Relaxed point defects in AsAlO4 (P2/c)

Each is one defect in a periodic cell, named by the atoms that it adds and removes. Nearby atoms may have rearranged, and its site needn't be the most stable one. Unless it was free, the lattice is the bulk crystal's, which may come from another functional.

Zr in place of one Al atom (Al15As16O64Zr, charge +1), loosely relaxed in r2SCAN+rVV10:
96
Lattice="8.5471 -5.2407 -0.1072 -8.5471 -5.2407 0.1072 0.1996 -5.2407 -9.377" pbc="T T T"
O 3.631 -10.985 -9.216
O -5.045 -11.085 -8.978
O -0.784 -11.066 -9.01
O -0.949 -8.476 -8.967
O 3.356 -8.493 -9.016
O -0.775 -5.841 -9.026
O -0.919 -13.724 -8.942
O -5.182 -8.533 -8.944
As 4.528 -9.602 -8.31
As 0.161 -14.914 -8.206
Al -1.954 -12.305 -8.175
Zr 2.311 -12.107 -8.235
As -4.083 -9.674 -8.157
As 0.094 -9.602 -8.158
Al -1.969 -7.065 -8.187
Al 2.311 -7.075 -8.234
O 5.407 -11.067 -7.459
O 1.266 -8.493 -7.453
O 5.572 -8.475 -7.502
O 1.259 -13.774 -7.418
O -3.005 -8.483 -7.419
O 1.12 -5.844 -7.382
O -3.148 -11.081 -7.334
O 0.992 -10.985 -7.253
O 3.403 -9.99 -6.824
O 3.288 -7.271 -6.669
O -0.841 -4.674 -6.677
O -0.999 -12.476 -6.589
O -5.113 -9.927 -6.641
O -0.916 -9.875 -6.648
O -0.997 -7.241 -6.614
O -5.178 -7.315 -6.449
Al 2.242 -8.672 -5.888
Al 6.548 -8.658 -5.937
As 0.116 -6.101 -5.858
As 4.388 -6.105 -5.917
As 0.044 -11.318 -5.772
Al -2.038 -8.639 -5.828
As -4.108 -6.069 -5.784
Al -6.296 -8.707 -5.748
O 5.508 -7.242 -5.167
O 1.221 -12.468 -5.108
O 5.339 -9.88 -5.12
O -3.017 -7.221 -5.05
O 1.23 -7.241 -5.11
O -3.21 -9.886 -5.008
O 1.039 -9.898 -5.017
O 1.076 -4.672 -5.036
O 3.398 -5.823 -4.396
O -0.922 -11.058 -4.29
O -1.041 -8.476 -4.258
O 3.236 -8.494 -4.334
O -5.15 -5.814 -4.292
O -0.884 -5.817 -4.329
O -1.032 -3.249 -4.263
O -5.323 -8.483 -4.204
As 4.338 -9.638 -3.572
Al 6.486 -7.089 -3.6
As -4.19 -9.611 -3.491
As 0.067 -9.61 -3.494
Al -2.063 -7.06 -3.492
Al 2.217 -7.06 -3.549
As 0.085 -4.397 -3.521
Al -6.34 -7.061 -3.436
O 1.2 -8.482 -2.781
O 5.456 -8.49 -2.829
O 5.346 -5.818 -2.802
O 1.188 -3.253 -2.758
O 1.026 -11.064 -2.696
O -3.083 -8.476 -2.726
O -3.242 -5.817 -2.654
O 1.027 -5.813 -2.693
O 3.384 -4.657 -2.075
O -0.913 -9.886 -1.977
O 3.203 -7.228 -1.984
O -0.916 -4.639 -1.972
O -5.354 -7.241 -1.875
O -1.108 -7.221 -1.934
O -5.199 -4.672 -1.95
O -1.084 -2.001 -1.925
As 4.38 -6.078 -1.321
Al 2.173 -8.707 -1.237
Al -2.086 -8.64 -1.156
As -0.015 -6.069 -1.201
Al -2.124 -3.417 -1.155
Al 2.18 -3.431 -1.204
As 0.036 -0.865 -1.175
As -4.241 -6.101 -1.123
O 1.054 -7.315 -0.536
O 5.422 -7.235 -0.503
O -3.127 -7.242 -0.37
O 5.338 -4.634 -0.442
O 1.135 -2.031 -0.423
O 0.99 -9.928 -0.345
O -3.282 -4.673 -0.31
O 1.018 -4.748 -0.268

Zr in place of one Al atom (Al15As16O64Zr, charge -1), loosely relaxed in r2SCAN+rVV10:
96
Lattice="8.5471 -5.2407 -0.1072 -8.5471 -5.2407 0.1072 0.1996 -5.2407 -9.377" pbc="T T T"
O 3.512 -11.067 -9.369
O 3.251 -8.328 -9.134
O -0.906 -13.714 -8.958
O -5.058 -11.062 -8.977
O -0.815 -11.044 -9.028
O -0.961 -8.461 -8.96
O -0.792 -5.825 -9.005
O -5.176 -8.529 -8.917
As 4.519 -9.43 -8.319
Al 2.282 -7.076 -8.259
As 0.165 -14.894 -8.203
Al -1.915 -12.284 -8.161
As -4.086 -9.682 -8.15
As 0.084 -9.596 -8.166
Al -2.007 -7.062 -8.156
Zr 2.442 -12.038 -8.134
O 5.708 -8.339 -7.456
O 1.272 -13.775 -7.412
O -2.987 -8.534 -7.41
O 1.267 -8.51 -7.45
O 1.123 -5.854 -7.382
O 5.422 -11.236 -7.333
O -3.146 -11.08 -7.334
O 0.924 -11.005 -7.32
O 3.297 -7.327 -6.686
O -0.83 -4.682 -6.667
O -0.958 -12.459 -6.559
O 3.173 -10.234 -6.587
O -5.128 -9.978 -6.642
O -0.913 -9.862 -6.633
O -0.968 -7.275 -6.603
O -5.128 -7.453 -6.395
Al 2.263 -8.745 -5.891
Al 6.557 -8.656 -5.934
As 0.119 -6.118 -5.86
As 4.385 -6.136 -5.93
As 0.06 -11.304 -5.772
Al -2.046 -8.638 -5.809
As -4.109 -6.106 -5.779
Al -6.296 -8.736 -5.745
O 5.509 -7.246 -5.154
O 1.247 -12.453 -5.114
O 5.328 -9.884 -5.109
O 1.24 -7.257 -5.115
O -3.218 -9.892 -5.014
O 1.035 -9.902 -5.003
O -3.011 -7.253 -4.989
O 1.072 -4.683 -5.03
O 3.385 -5.845 -4.426
O -0.919 -11.062 -4.285
O 3.229 -8.523 -4.331
O -0.884 -5.829 -4.324
O -1.029 -3.252 -4.262
O -5.345 -8.511 -4.192
O -1.032 -8.481 -4.244
O -5.108 -5.869 -4.199
As 4.34 -9.659 -3.561
Al 2.23 -7.079 -3.56
Al 6.477 -7.09 -3.602
As -4.192 -9.622 -3.496
As 0.07 -9.616 -3.485
Al -2.06 -7.066 -3.468
As 0.073 -4.411 -3.517
Al -6.336 -7.054 -3.44
O 1.195 -8.479 -2.766
O 5.463 -8.503 -2.83
O 5.323 -5.841 -2.847
O 1.163 -3.241 -2.774
O 1.015 -11.058 -2.695
O -3.083 -8.477 -2.733
O 1.029 -5.819 -2.693
O -3.217 -5.816 -2.617
O 3.36 -4.653 -2.126
O -0.922 -9.882 -1.984
O 3.224 -7.257 -2.037
O -0.921 -4.643 -1.979
O -5.365 -7.221 -1.895
O -1.091 -7.227 -1.921
O -5.199 -4.661 -1.928
O -1.109 -1.99 -1.93
As 4.382 -6.067 -1.32
Al -2.101 -8.65 -1.161
Al 2.184 -8.653 -1.209
As 0.009 -6.073 -1.174
Al 2.151 -3.41 -1.235
As -0.003 -0.839 -1.171
As -4.249 -6.102 -1.113
Al -2.136 -3.414 -1.148
O 5.37 -4.685 -0.594
O 1.078 -7.279 -0.476
O 5.418 -7.253 -0.499
O -3.13 -7.246 -0.364
O 1.074 -1.993 -0.446
O 0.979 -9.903 -0.346
O -3.284 -4.676 -0.302
O 0.975 -4.697 -0.299

Zr in place of one Al atom (Al15As16O64Zr, atomic moments summing to 0.9 μB), loosely relaxed in r2SCAN+rVV10:
96
Lattice="8.5471 -5.2407 -0.1072 -8.5471 -5.2407 0.1072 0.1996 -5.2407 -9.377" pbc="T T T"
O 3.572 -11.028 -9.304
O 3.298 -8.412 -9.067
O -5.049 -11.073 -8.979
O -0.795 -11.058 -9.015
O -0.953 -8.47 -8.963
O -0.78 -5.834 -9.017
O -0.918 -13.721 -8.95
O -5.178 -8.533 -8.936
As 4.536 -9.519 -8.328
As 0.162 -14.904 -8.205
Al -1.937 -12.297 -8.168
Zr 2.379 -12.074 -8.201
As -4.084 -9.676 -8.155
As 0.093 -9.598 -8.16
Al -1.986 -7.062 -8.173
Al 2.298 -7.074 -8.246
O 1.265 -8.495 -7.45
O 5.631 -8.4 -7.468
O 1.265 -13.772 -7.421
O 5.419 -11.15 -7.392
O -2.998 -8.503 -7.415
O 1.123 -5.846 -7.383
O -3.145 -11.077 -7.335
O 0.97 -10.991 -7.28
O 3.313 -10.07 -6.707
O 3.291 -7.288 -6.676
O -0.836 -4.675 -6.672
O -0.979 -12.468 -6.577
O -5.118 -9.943 -6.643
O -0.913 -9.868 -6.642
O -0.981 -7.257 -6.609
O -5.167 -7.365 -6.424
Al 2.255 -8.7 -5.888
Al 6.554 -8.655 -5.932
As 0.119 -6.106 -5.861
As 4.388 -6.115 -5.923
As 0.053 -11.312 -5.774
Al -6.298 -8.714 -5.751
Al -2.041 -8.636 -5.82
As -4.108 -6.076 -5.786
O 5.51 -7.24 -5.161
O 1.23 -12.462 -5.109
O 5.343 -9.881 -5.107
O 1.235 -7.246 -5.112
O -3.212 -9.886 -5.013
O 1.041 -9.899 -5.013
O -3.016 -7.234 -5.024
O 1.075 -4.674 -5.035
O 3.391 -5.829 -4.413
O -0.919 -11.058 -4.291
O -1.035 -8.477 -4.253
O 3.235 -8.502 -4.331
O -5.131 -5.836 -4.251
O -0.882 -5.822 -4.327
O -1.028 -3.247 -4.261
O -5.332 -8.492 -4.203
As 4.341 -9.645 -3.568
Al 2.225 -7.066 -3.555
Al 6.483 -7.087 -3.601
As -4.192 -9.613 -3.498
As 0.072 -9.612 -3.492
Al -2.062 -7.061 -3.485
As 0.082 -4.401 -3.52
Al -6.335 -7.056 -3.439
O 1.199 -8.479 -2.776
O 5.461 -8.495 -2.829
O 5.334 -5.83 -2.831
O 1.178 -3.246 -2.765
O 1.025 -11.061 -2.698
O -3.081 -8.474 -2.736
O 1.028 -5.814 -2.693
O -3.229 -5.816 -2.637
O 3.373 -4.653 -2.106
O -0.915 -9.882 -1.985
O 3.215 -7.241 -2.014
O -0.916 -4.639 -1.975
O -5.358 -7.231 -1.884
O -1.1 -7.221 -1.93
O -5.197 -4.666 -1.94
O -1.094 -1.994 -1.929
As 4.384 -6.073 -1.324
Al 2.18 -8.681 -1.228
Al -2.089 -8.643 -1.166
As -0.004 -6.07 -1.188
Al -2.128 -3.414 -1.152
Al 2.169 -3.421 -1.219
As 0.02 -0.849 -1.177
As -4.243 -6.101 -1.12
O 1.065 -7.3 -0.512
O 5.423 -7.246 -0.503
O 5.364 -4.665 -0.543
O -3.128 -7.246 -0.367
O 1.109 -2.01 -0.436
O 0.985 -9.914 -0.347
O -3.28 -4.676 -0.306
O 0.999 -4.724 -0.282
